Relaxed crystal structures

Sc4TaN5 (Immm), relaxed in r2SCAN:
{"group": "Immm", "cell": {"a": 3.147, "b": 4.444, "c": 15.821}, "sites": [["Sc", "4i", 0, 0, 0.1995], ["Sc", "4i", 0, 0, 0.3991], ["Ta", "2a", 0, 0, 0], ["N", "2d", 0.5, 0, 0.5], ["N", "4j", 0.5, 0, 0.0966], ["N", "4j", 0.5, 0, 0.3001]]}

Sc2Ti2N3 (C2/m), relaxed in PBEsol:
{"group": "C2/m", "cell": {"a": 5.35, "b": 3.063, "c": 10.011, "beta": 97.8}, "sites": [["Sc", "4i", 0.3659, 0, 0.128], ["Ti", "4i", 0.0968, 0, 0.3745], ["N", "2a", 0, 0, 0], ["N", "4i", 0.2648, 0, 0.7308]]}

ScTi2N3 (P-3m1), relaxed in r2SCAN:
{"group": "P-3m1", "cell": {"a": 3.05, "c": 7.461}, "sites": [["Sc", "1a", 0, 0, 0], ["N", "2d", "1/3", "2/3", 0.1778], ["Ti", "2d", "1/3", "2/3", 0.6589], ["N", "1b", 0, 0, 0.5]]}

Sc3AsN (Cmcm), relaxed in r2SCAN:
{"group": "Cmcm", "cell": {"a": 3.511, "b": 11.085, "c": 8.454}, "sites": [["Sc", "4c", 0, 0.0557, 0.25], ["Sc", "8f", 0, 0.3744, 0.0506], ["As", "4c", 0, 0.7482, 0.25], ["N", "4a", 0, 0, 0]]}

Sc4TaN5 (R-3m), relaxed in r2SCAN:
{"group": "R-3m", "cell": {"a": 3.153, "c": 38.772}, "sites": [["Ta", "3a", 0, 0, 0], ["N", "6c", 0, 0, 0.0992], ["Sc", "6c", 0, 0, 0.2001], ["N", "6c", 0, 0, 0.3016], ["Sc", "6c", 0, 0, 0.3999], ["N", "3b", 0, 0, 0.5]]}

Sc3Zr2N5 (Immm), relaxed in r2SCAN:
{"group": "Immm", "cell": {"a": 3.203, "b": 4.531, "c": 16.03}, "sites": [["Zr", "4i", 0, 0, 0.1989], ["Sc", "4i", 0, 0, 0.4024], ["Sc", "2a", 0, 0, 0], ["N", "2d", 0.5, 0, 0.5], ["N", "4j", 0.5, 0, 0.0997], ["N", "4j", 0.5, 0, 0.3014]]}

ScTi2N3 (P-3m1), relaxed in PBEsol:
{"group": "P-3m1", "cell": {"a": 3.028, "c": 7.416}, "sites": [["Sc", "1a", 0, 0, 0], ["N", "2d", "1/3", "2/3", 0.1781], ["Ti", "2d", "1/3", "2/3", 0.6594], ["N", "1b", 0, 0, 0.5]]}
